Relaxed structures from a DFT study of As substituting for Si at the Σ5 (001) twist grain boundary in diamond-cubic Si

They can include metastable forms and reference structures, such as a clean host or a free molecule. Learned potentials proposed many of the starting structures, and made any amorphous part.

A periodic cell (AsSi251, net moment 0.3 μB), relaxed in r2SCAN:
252
Lattice="8.6081 8.6081 0 -8.6081 8.6081 0 1.5371 -4.3035 33.903" pbc="T T T"
Si 1.142 3.513 0.178
Si 1.142 12.121 0.178
Si -6.318 10.158 0.417
Si 2.29 10.159 0.416
Si -2.647 10.71 0.688
Si 5.96 10.709 0.687
Si -1.781 5.955 0.91
Si -1.78 14.563 0.91
Si -3.615 7.391 1.306
Si 4.993 7.39 1.306
Si -7.92 8.693 1.304
Si 0.688 8.694 1.304
Si -5.448 5.954 1.697
Si 3.16 5.954 1.697
Si -4.581 10.707 1.92
Si 4.027 10.707 1.92
Si -0.911 1.555 2.19
Si -0.911 10.164 2.19
Si 0.243 3.515 2.429
Si 0.243 12.123 2.429
Si -6.941 7.288 2.924
Si 1.667 7.288 2.924
Si -1.318 5.188 3.047
Si -1.318 13.796 3.047
Si 3.608 4.064 3.058
Si -3.726 8.906 3.14
Si 4.882 8.906 3.139
Si 3.609 12.672 3.058
Si 1.776 3.251 4.254
Si -1.874 9.746 4.284
Si 6.734 9.745 4.283
Si 1.776 11.859 4.254
Si -3.235 4.718 4.362
Si 5.373 4.719 4.362
Si 0.056 6.455 4.382
Si 0.056 15.063 4.383
Si -5.381 8.113 4.461
Si 3.227 8.113 4.461
Si -6.129 9.991 5.64
Si 2.479 9.991 5.64
Si -2.545 2.941 5.693
Si -4.282 6.417 5.691
Si 4.326 6.417 5.691
Si -0.861 8.173 5.683
Si 7.746 8.173 5.683
Si -2.546 11.549 5.693
Si 0.89 4.774 5.779
Si 0.89 13.381 5.779
Si -2.593 7.329 7.041
Si 6.015 7.33 7.042
Si -4.337 10.761 7.02
Si 4.271 10.761 7.02
Si 0.83 0.484 7.061
Si -0.851 3.839 7.074
Si -5.972 5.578 7.097
Si 2.635 5.579 7.098
Si 0.83 9.092 7.061
Si -0.852 12.447 7.074
Si 3.445 3.853 8.437
Si -1.738 5.596 8.385
Si 6.869 5.596 8.385
Si -6.85 7.344 8.389
Si 1.757 7.344 8.391
Si -3.466 9.04 8.399
Si 5.142 9.04 8.401
Si 3.446 12.461 8.437
Si -0.02 2.152 8.487
Si -0.02 10.76 8.487
Si 0.01 6.46 9.713
Si 0.012 15.068 9.711
Si -1.766 1.269 9.81
Si 1.729 3.017 9.816
Si -3.453 4.759 9.763
Si 5.153 4.758 9.763
Si -5.151 8.179 9.799
Si 3.455 8.18 9.801
Si -1.767 9.876 9.81
Si 1.729 11.624 9.814
Si -2.644 3.034 11.104
Si 0.841 4.773 11.127
Si -0.839 8.127 11.139
Si 7.771 8.128 11.136
Si -2.646 11.641 11.102
Si 0.842 13.38 11.125
Si 2.585 1.283 11.157
Si -4.281 6.458 11.179
Si 4.326 6.457 11.18
Si 2.581 9.891 11.158
Si -0.901 3.84 12.425
Si -0.9 12.446 12.419
Si 0.854 0.44 12.515
Si 4.272 2.194 12.51
Si -6.071 5.669 12.506
Si 2.535 5.67 12.509
Si 0.852 9.046 12.517
Si 4.272 10.803 12.507
Si -2.49 7.228 12.559
Si 6.121 7.228 12.555
Si -3.236 9.106 13.738
Si 5.37 9.105 13.731
Si -0.064 2.156 13.817
Si 3.226 3.893 13.841
Si -0.066 10.764 13.816
Si 3.228 12.501 13.839
Si -1.788 5.365 13.95
Si 6.823 5.362 13.941
Si -6.74 7.475 13.914
Si 1.866 7.475 13.918
Si -3.62 4.55 15.149
Si 4.994 4.547 15.141
Si -4.889 8.309 15.06
Si 3.722 8.309 15.058
Si 1.304 3.426 15.155
Si 1.311 12.027 15.152
Si -1.68 1.324 15.269
Si -1.675 9.928 15.276
Si -0.255 5.102 15.774
Si -0.25 13.7 15.762
Si 0.902 -1.555 16.004
Si 0.903 7.058 16.012
Si -4.044 6.512 16.291
Si 4.576 6.51 16.279
Si -3.168 2.655 16.502
Si 5.443 2.657 16.502
Si -0.703 -0.095 16.883
Si 3.605 1.222 16.89
Si -0.698 8.526 16.9
Si 3.611 9.822 16.892
Si 1.783 2.664 17.293
Si 1.776 11.253 17.287
Si -5.988 6.499 17.52
Si 2.642 6.514 17.513
Si -2.305 7.067 17.791
Si 6.31 7.053 17.785
Si -1.151 5.103 18.029
Si 7.463 5.091 18.01
Si 0.25 1.345 18.483
Si 0.288 9.924 18.521
Si -2.696 3.418 18.64
Si 5.913 3.418 18.637
Si 2.233 13.134 18.649
Si 2.224 4.552 18.653
Si -5.092 8.297 18.707
Si 3.498 8.316 18.73
Si 0.393 5.368 19.846
Si 0.394 13.942 19.829
Si 4.002 3.911 19.944
Si -3.263 7.479 19.895
Si 5.348 7.481 19.875
Si -1.324 2.159 19.989
Si -4.615 3.878 19.961
Si -1.32 10.764 19.975
As 1.843 0.505 20.083
Si 1.851 9.107 20.06
Si 1.101 7.226 21.226
Si 1.07 -1.459 21.253
Si 3.01 2.258 21.339
Si -3.924 5.66 21.282
Si 4.684 5.679 21.286
Si -2.24 9.055 21.275
Si 6.356 9.053 21.273
Si 2.948 10.794 21.298
Si -0.476 3.84 21.371
Si -0.479 12.438 21.379
Si -0.559 -0.47 22.633
Si -5.708 6.449 22.614
Si 2.888 6.457 22.609
Si -0.548 8.133 22.635
Si 4.664 1.279 22.671
Si 1.259 3.033 22.709
Si -2.227 4.758 22.658
Si 6.377 4.759 22.654
Si 4.64 9.895 22.657
Si 1.265 11.639 22.707
Si 0.359 1.261 23.982
Si -3.109 3.024 24.003
Si 5.5 3.03 24.009
Si -6.524 4.758 24.045
Si 2.095 4.759 24.043
Si -1.389 6.456 24.033
Si 7.221 6.452 24.031
Si -4.852 8.17 23.997
Si 3.753 8.172 23.993
Si 0.359 9.873 23.984
Si -1.371 2.149 25.341
Si -1.367 10.758 25.346
Si 2.056 0.43 25.384
Si -4.806 3.877 25.402
Si 3.801 3.876 25.404
Si 0.345 5.602 25.37
Si 8.952 5.606 25.373
Si -3.127 7.31 25.357
Si 5.48 7.312 25.352
Si 2.056 9.038 25.382
Si 1.197 -1.299 26.732
Si -2.259 0.429 26.699
Si -0.513 3.875 26.719
Si 8.096 3.876 26.722
Si -3.938 5.602 26.748
Si 4.671 5.603 26.747
Si 1.199 7.308 26.728
Si -2.259 9.037 26.701
Si 2.914 2.156 26.76
Si 2.912 10.764 26.758
Si -0.548 -0.452 28.059
Si 4.652 1.28 28.1
Si 1.184 3.041 28.118
Si -2.212 4.741 28.108
Si 6.396 4.742 28.11
Si -5.678 6.457 28.071
Si 2.931 6.457 28.069
Si -0.546 8.154 28.057
Si 4.651 9.89 28.098
Si 1.185 11.65 28.119
Si 3.77 -0.454 29.449
Si 0.277 1.275 29.396
Si -3.101 3.02 29.448
Si 5.506 3.02 29.448
Si 3.769 8.155 29.448
Si 0.278 9.882 29.395
Si -6.516 4.779 29.473
Si 2.092 4.779 29.471
Si -1.348 6.458 29.494
Si 7.26 6.458 29.494
Si 2.018 0.473 30.73
Si 2.018 9.082 30.73
Si -1.411 2.116 30.806
Si 7.198 2.115 30.805
Si -4.82 3.86 30.832
Si 3.787 3.859 30.831
Si -3.142 7.245 30.82
Si 5.465 7.246 30.82
Si 0.438 -2.922 30.88
Si 0.438 5.686 30.879
Si -0.316 3.808 32.049
Si 8.291 3.807 32.048
Si -2.451 0.417 32.145
Si 2.858 2.149 32.131
Si -2.451 9.025 32.144
Si 2.859 10.758 32.131
Si -3.813 5.439 32.228
Si 4.794 5.439 32.227
Si 1.143 -1.052 32.259
Si 1.143 7.556 32.258
Si -1.965 4.601 33.376
Si 6.642 4.601 33.375
Si -0.691 -0.237 33.453
Si 4.238 0.882 33.461
Si -0.69 8.371 33.453
Si 4.237 9.49 33.462
Si 1.247 2.987 33.585
Si 1.247 11.595 33.585

A periodic cell (AsSi251, net moment 0.4 μB), relaxed in r2SCAN:
252
Lattice="8.6081 8.6081 0 -8.6081 8.6081 0 1.5371 -4.3035 33.903" pbc="T T T"
Si 1.137 3.512 0.179
Si 1.138 12.12 0.179
Si -6.321 10.158 0.418
Si 2.286 10.158 0.419
Si -2.651 10.707 0.688
Si 5.957 10.707 0.688
Si -1.785 5.954 0.912
Si -1.784 14.562 0.912
Si -3.618 7.39 1.307
Si 4.991 7.39 1.307
Si -7.923 8.693 1.304
Si 0.684 8.692 1.305
Si -5.451 5.953 1.697
Si 3.157 5.953 1.697
Si -4.584 10.707 1.92
Si 4.024 10.706 1.921
Si -0.913 1.555 2.19
Si -0.913 10.163 2.19
Si 0.24 3.515 2.43
Si 0.24 12.123 2.43
Si -6.942 7.289 2.924
Si 1.666 7.288 2.925
Si -1.319 5.188 3.048
Si -1.319 13.796 3.048
Si 3.608 4.064 3.057
Si -3.727 8.906 3.14
Si 4.881 8.906 3.139
Si 3.608 12.672 3.057
Si 1.776 3.251 4.253
Si -1.876 9.746 4.283
Si 6.732 9.745 4.282
Si 1.776 11.859 4.253
Si -3.236 4.719 4.361
Si 5.372 4.719 4.362
Si 0.055 6.454 4.383
Si 0.056 15.063 4.382
Si -5.382 8.113 4.461
Si 3.227 8.113 4.461
Si -6.127 9.992 5.638
Si 2.481 9.991 5.638
Si -2.544 2.942 5.691
Si -4.28 6.418 5.69
Si 4.328 6.418 5.691
Si -0.86 8.174 5.682
Si 7.748 8.175 5.682
Si -2.544 11.55 5.692
Si 0.892 4.774 5.778
Si 0.893 13.382 5.778
Si -2.591 7.33 7.04
Si 6.018 7.33 7.04
Si -4.335 10.762 7.019
Si 4.273 10.762 7.019
Si 0.832 0.486 7.059
Si -0.85 3.84 7.072
Si -5.97 5.579 7.096
Si 2.637 5.579 7.096
Si 0.832 9.093 7.059
Si -0.849 12.448 7.072
Si 3.449 3.854 8.435
Si -1.735 5.597 8.382
Si 6.874 5.597 8.383
Si -6.848 7.346 8.387
Si 1.761 7.345 8.387
Si -3.462 9.042 8.398
Si 5.146 9.042 8.399
Si 3.45 12.462 8.435
Si -0.016 2.153 8.484
Si -0.015 10.761 8.485
Si 0.016 6.461 9.709
Si 0.016 15.071 9.71
Si -1.762 1.271 9.808
Si 1.733 3.018 9.812
Si -3.449 4.76 9.76
Si 5.159 4.761 9.759
Si -5.149 8.181 9.796
Si 3.462 8.179 9.797
Si -1.761 9.878 9.807
Si 1.735 11.625 9.813
Si -2.636 3.037 11.102
Si 0.848 4.774 11.123
Si -0.831 8.129 11.133
Si 7.775 8.131 11.135
Si -2.638 11.643 11.098
Si 0.849 13.383 11.121
Si 2.589 1.285 11.155
Si -4.275 6.461 11.174
Si 4.334 6.459 11.177
Si 2.591 9.891 11.155
Si -0.892 3.842 12.422
Si -0.893 12.449 12.415
Si 0.858 0.443 12.514
Si 4.278 2.198 12.503
Si -6.063 5.671 12.503
Si 2.543 5.672 12.504
Si 0.862 9.045 12.512
Si 4.282 10.802 12.505
Si -2.481 7.229 12.552
Si 6.127 7.231 12.555
Si -3.225 9.11 13.726
Si 5.381 9.108 13.735
Si -0.058 2.16 13.818
Si 3.231 3.894 13.837
Si -0.052 10.768 13.806
Si 3.235 12.5 13.834
Si -1.777 5.369 13.946
Si 6.83 5.365 13.94
Si -6.737 7.476 13.91
Si 1.876 7.475 13.914
Si -4.884 8.32 15.044
Si -3.605 4.538 15.137
Si 4.996 4.557 15.134
Si 3.728 8.313 15.058
Si 1.319 12.031 15.149
Si 1.317 3.423 15.156
Si -1.666 1.32 15.275
Si -1.667 9.939 15.261
Si -0.246 5.1 15.772
Si -0.244 13.701 15.764
Si 0.906 -1.553 16.003
Si 0.916 7.055 16.009
Si -4.04 6.511 16.253
Si 4.582 6.514 16.281
Si -3.16 2.652 16.502
Si 5.458 2.67 16.491
Si -0.685 -0.083 16.898
Si 3.625 1.235 16.87
Si -0.675 8.546 16.878
Si 3.617 9.823 16.894
Si 1.785 2.658 17.295
Si 1.785 11.259 17.284
Si -5.966 6.489 17.501
Si 2.649 6.512 17.516
Si -2.275 7.054 17.704
Si 6.319 7.06 17.784
Si -1.139 5.097 18.03
Si 7.471 5.098 18.018
Si 0.307 1.309 18.522
Si 0.297 9.927 18.518
Si -2.69 3.416 18.64
Si 5.901 3.437 18.633
Si 2.229 4.548 18.651
Si -5.144 8.322 18.682
Si 3.503 8.315 18.729
Si 2.228 13.143 18.65
Si 0.398 5.362 19.848
Si 0.396 13.96 19.843
Si -4.618 3.871 19.948
As -3.256 7.466 19.873
Si 5.351 7.475 19.875
Si -1.31 2.15 19.974
Si 3.989 3.895 19.96
Si -1.324 10.774 19.951
Si 1.864 0.49 20.077
Si 1.855 9.107 20.058
Si 1.093 -1.394 21.224
Si 1.102 7.226 21.223
Si 2.948 2.196 21.298
Si -3.971 5.601 21.347
Si 4.679 5.674 21.284
Si -2.236 9.11 21.307
Si 6.359 9.052 21.272
Si 2.949 10.796 21.303
Si -0.475 3.831 21.369
Si -0.487 12.436 21.375
Si -0.556 -0.476 22.633
Si -5.746 6.456 22.631
Si 2.884 6.454 22.611
Si -0.551 8.124 22.632
Si 4.621 1.29 22.667
Si 1.259 3.028 22.711
Si -2.217 4.751 22.668
Si 6.372 4.757 22.655
Si 4.641 9.891 22.655
Si 1.256 11.637 22.706
Si 0.353 1.26 23.985
Si -3.117 3.02 24.007
Si 5.497 3.026 24.009
Si 2.083 4.758 24.046
Si -1.394 6.456 24.041
Si 7.211 6.454 24.034
Si -4.863 8.17 24.004
Si 3.749 8.171 23.993
Si 0.345 9.873 23.984
Si -6.532 4.75 24.056
Si -1.375 2.146 25.348
Si -1.378 10.754 25.349
Si 2.046 0.428 25.39
Si -4.813 3.874 25.406
Si 3.793 3.875 25.407
Si 0.341 5.601 25.376
Si 8.938 5.601 25.38
Si -3.136 7.309 25.362
Si 5.472 7.309 25.356
Si 2.047 9.035 25.381
Si 1.188 -1.302 26.735
Si -2.268 0.426 26.704
Si -0.52 3.873 26.723
Si 8.083 3.873 26.727
Si 4.664 5.601 26.75
Si 1.191 7.307 26.733
Si -2.267 9.035 26.706
Si 2.905 2.154 26.764
Si -3.946 5.599 26.753
Si 2.904 10.761 26.761
Si -0.557 -0.456 28.063
Si 4.642 1.278 28.105
Si 1.177 3.04 28.122
Si -2.219 4.739 28.113
Si 6.386 4.739 28.115
Si -5.686 6.455 28.074
Si 2.924 6.454 28.073
Si -0.553 8.152 28.062
Si 4.643 9.885 28.102
Si 1.177 11.648 28.121
Si 0.27 1.273 29.398
Si 0.27 9.881 29.398
Si 3.762 -0.456 29.452
Si -3.109 3.018 29.451
Si 5.498 3.018 29.453
Si -6.524 4.776 29.476
Si 2.084 4.777 29.475
Si -1.354 6.456 29.497
Si 7.252 6.456 29.498
Si 3.762 8.152 29.452
Si 2.011 0.472 30.733
Si 2.011 9.08 30.733
Si -1.418 2.113 30.808
Si 7.191 2.114 30.808
Si -4.827 3.858 30.833
Si 3.78 3.858 30.835
Si -3.149 7.244 30.823
Si 5.458 7.244 30.823
Si 0.431 -2.924 30.883
Si 0.432 5.684 30.883
Si -2.457 0.416 32.147
Si 2.852 2.147 32.133
Si -0.322 3.805 32.05
Si 8.286 3.805 32.05
Si -2.456 9.024 32.147
Si 2.853 10.755 32.132
Si -3.819 5.437 32.229
Si 4.789 5.437 32.23
Si 1.137 -1.054 32.261
Si 1.137 7.554 32.261
Si -1.97 4.6 33.377
Si 6.638 4.6 33.377
Si -0.696 -0.238 33.455
Si 4.233 0.881 33.463
Si -0.696 8.37 33.455
Si 4.233 9.49 33.463
Si 1.242 2.985 33.587
Si 1.243 11.594 33.586

A periodic cell (AsSi251, net moment 1 μB), relaxed in r2SCAN:
252
Lattice="8.6081 8.6081 0 -8.6081 8.6081 0 1.5371 -4.3035 33.903" pbc="T T T"
Si 1.137 3.508 0.178
Si 1.136 12.116 0.18
Si -6.322 10.154 0.419
Si 2.286 10.154 0.42
Si -2.653 10.703 0.689
Si 5.956 10.704 0.688
Si -1.784 5.95 0.911
Si -1.785 14.558 0.913
Si -3.618 7.385 1.307
Si 4.99 7.386 1.308
Si -7.924 8.688 1.305
Si 0.684 8.688 1.305
Si -5.45 5.949 1.698
Si 3.158 5.949 1.697
Si -4.585 10.701 1.923
Si 4.024 10.703 1.921
Si -0.913 1.552 2.19
Si -0.913 10.159 2.189
Si 0.242 3.511 2.43
Si 0.241 12.118 2.431
Si -6.94 7.284 2.924
Si 1.668 7.285 2.924
Si -1.317 5.185 3.046
Si -1.317 13.792 3.048
Si 3.61 4.061 3.057
Si -3.725 8.901 3.14
Si 4.883 8.902 3.14
Si 3.61 12.668 3.058
Si 1.778 3.247 4.253
Si -1.873 9.741 4.283
Si 6.736 9.741 4.283
Si 1.778 11.855 4.254
Si -3.233 4.714 4.36
Si 5.375 4.715 4.361
Si 0.058 6.451 4.382
Si 0.059 15.058 4.383
Si -5.379 8.108 4.461
Si 3.229 8.109 4.461
Si -6.122 9.988 5.637
Si 2.486 9.988 5.639
Si -2.538 2.939 5.691
Si -4.275 6.414 5.689
Si 4.333 6.416 5.689
Si -0.855 8.171 5.682
Si 7.755 8.171 5.682
Si -2.538 11.547 5.691
Si 0.897 4.772 5.777
Si 0.897 13.379 5.779
Si -2.585 7.326 7.038
Si 6.024 7.327 7.038
Si -4.328 10.759 7.017
Si 4.28 10.758 7.018
Si 0.84 0.482 7.059
Si -0.843 3.837 7.072
Si -5.963 5.574 7.096
Si 2.644 5.577 7.093
Si 0.838 9.091 7.06
Si -0.843 12.445 7.074
Si 3.458 3.853 8.432
Si -1.727 5.595 8.381
Si 6.881 5.595 8.383
Si -6.837 7.342 8.387
Si 1.769 7.343 8.386
Si -3.454 9.038 8.396
Si 5.156 9.039 8.397
Si 3.459 12.458 8.435
Si -0.005 2.151 8.483
Si -0.007 10.759 8.486
Si 0.024 6.46 9.708
Si 0.025 15.067 9.709
Si -1.75 1.268 9.804
Si 1.744 3.017 9.81
Si -3.439 4.756 9.76
Si 5.166 4.757 9.759
Si -5.137 8.178 9.796
Si 3.47 8.178 9.794
Si -1.754 9.873 9.806
Si 1.745 11.622 9.814
Si -2.623 3.032 11.098
Si 0.859 4.774 11.12
Si -0.821 8.127 11.136
Si 7.789 8.129 11.133
Si -2.629 11.639 11.096
Si 0.861 13.382 11.121
Si 2.601 1.284 11.151
Si -4.262 6.458 11.175
Si 4.342 6.459 11.175
Si 2.602 9.888 11.155
Si -0.879 3.84 12.419
Si -0.881 12.442 12.409
Si 0.873 0.444 12.51
Si 4.291 2.193 12.503
Si -6.051 5.674 12.504
Si 2.551 5.671 12.504
Si 6.137 7.23 12.549
Si 0.873 9.044 12.514
Si 4.296 10.8 12.5
Si -2.469 7.228 12.557
Si -3.205 9.112 13.731
Si 5.391 9.106 13.732
Si -0.042 2.161 13.816
Si 3.247 3.893 13.831
Si -0.037 10.768 13.809
Si 3.257 12.501 13.825
Si -1.763 5.362 13.945
Si 6.85 5.366 13.925
Si -6.703 7.491 13.907
Si 1.884 7.471 13.919
Si -3.596 4.55 15.14
Si 5.018 4.551 15.123
Si -4.852 8.32 15.059
Si 3.74 8.311 15.058
Si 1.344 12.036 15.136
Si 1.335 3.425 15.156
Si -1.659 1.328 15.267
Si -1.644 9.932 15.267
Si -0.198 13.725 15.719
Si -0.229 5.094 15.77
Si 0.938 -1.528 15.992
Si 0.927 7.05 16.018
Si -4.011 6.514 16.282
Si 4.601 6.507 16.273
Si -3.153 2.657 16.499
Si 5.469 2.668 16.486
Si -0.677 -0.076 16.881
Si 3.643 1.224 16.9
Si -0.675 8.525 16.895
Si 3.621 9.829 16.888
Si 1.797 2.641 17.291
Si 1.79 11.272 17.28
Si -5.949 6.519 17.509
Si 2.677 6.503 17.515
Si 6.345 7.049 17.767
Si -2.272 7.056 17.788
Si -1.125 5.087 18.023
Si 7.553 5.118 17.978
Si 0.293 1.317 18.515
Si 0.293 9.941 18.51
Si -2.693 3.42 18.64
Si 6.013 3.477 18.576
Si 2.219 4.538 18.648
Si 2.241 13.158 18.643
Si -5.096 8.321 18.734
Si 3.511 8.316 18.723
Si 0.412 13.968 19.844
Si 0.401 5.347 19.861
Si -3.253 7.472 19.877
Si 5.363 7.467 19.853
Si -1.322 2.148 19.971
As 4.012 3.822 19.973
Si -4.614 3.887 19.954
Si 1.856 9.108 20.046
Si -1.325 10.772 19.965
Si 1.839 0.477 20.055
Si 1.099 -1.394 21.231
Si 1.087 7.234 21.219
Si -3.934 5.668 21.284
Si 4.688 5.692 21.285
Si 6.355 9.041 21.271
Si -2.27 9.069 21.266
Si 2.947 10.798 21.293
Si 2.831 2.123 21.4
Si -0.501 3.826 21.381
Si -0.48 12.44 21.361
Si -0.559 -0.48 22.633
Si 6.373 4.743 22.647
Si 2.865 6.439 22.6
Si -5.725 6.453 22.614
Si -0.572 8.142 22.626
Si 4.632 9.883 22.649
Si 4.617 1.282 22.663
Si -2.248 4.756 22.66
Si 1.256 11.636 22.703
Si 1.19 3.019 22.768
Si 0.313 1.245 24.022
Si -3.126 3.015 24.006
Si 5.481 3.023 24.002
Si -6.53 4.754 24.045
Si -1.405 6.458 24.031
Si 7.2 6.451 24.028
Si -4.871 8.168 24
Si 3.742 8.158 23.985
Si 0.344 9.871 23.982
Si 2.066 4.754 24.055
Si -1.386 10.753 25.342
Si 2.037 0.422 25.392
Si -1.409 2.136 25.371
Si -4.822 3.869 25.405
Si 3.784 3.87 25.406
Si 0.323 5.604 25.379
Si 8.935 5.597 25.369
Si -3.143 7.307 25.36
Si 5.462 7.302 25.357
Si 2.041 9.028 25.379
Si 1.179 -1.308 26.735
Si -2.291 0.416 26.719
Si -0.533 3.871 26.725
Si 8.078 3.87 26.72
Si 1.182 7.306 26.735
Si -2.273 9.033 26.703
Si 2.895 2.15 26.764
Si -3.951 5.595 26.75
Si 4.654 5.595 26.751
Si 2.897 10.754 26.76
Si -0.565 -0.461 28.064
Si 4.637 1.275 28.103
Si 1.168 3.037 28.121
Si -2.228 4.736 28.116
Si 6.382 4.736 28.113
Si -5.693 6.449 28.072
Si 2.915 6.451 28.074
Si -0.562 8.152 28.063
Si 4.626 9.877 28.114
Si 1.169 11.642 28.118
Si 3.756 -0.46 29.45
Si 0.263 1.269 29.397
Si 0.264 9.878 29.401
Si -3.115 3.013 29.454
Si 5.494 3.014 29.452
Si -6.529 4.77 29.474
Si 2.077 4.773 29.476
Si -1.362 6.453 29.498
Si 7.246 6.451 29.5
Si 3.75 8.145 29.46
Si 2.006 0.469 30.731
Si 2.002 9.075 30.739
Si -1.422 2.109 30.809
Si 7.186 2.112 30.81
Si -4.832 3.854 30.835
Si 3.776 3.855 30.833
Si -3.155 7.241 30.823
Si 5.453 7.239 30.826
Si 0.427 -2.929 30.882
Si 0.426 5.682 30.884
Si -2.459 0.411 32.148
Si 2.85 2.143 32.132
Si -0.325 3.801 32.05
Si 8.284 3.801 32.052
Si -2.46 9.02 32.148
Si 2.85 10.75 32.134
Si -3.822 5.433 32.23
Si 4.786 5.432 32.231
Si 1.135 -1.058 32.26
Si 1.131 7.55 32.266
Si -1.973 4.596 33.377
Si 6.636 4.596 33.378
Si -0.697 -0.242 33.454
Si 4.23 0.879 33.463
Si -0.701 8.366 33.458
Si 4.231 9.485 33.464
Si 1.241 2.982 33.586
Si 1.241 11.589 33.588
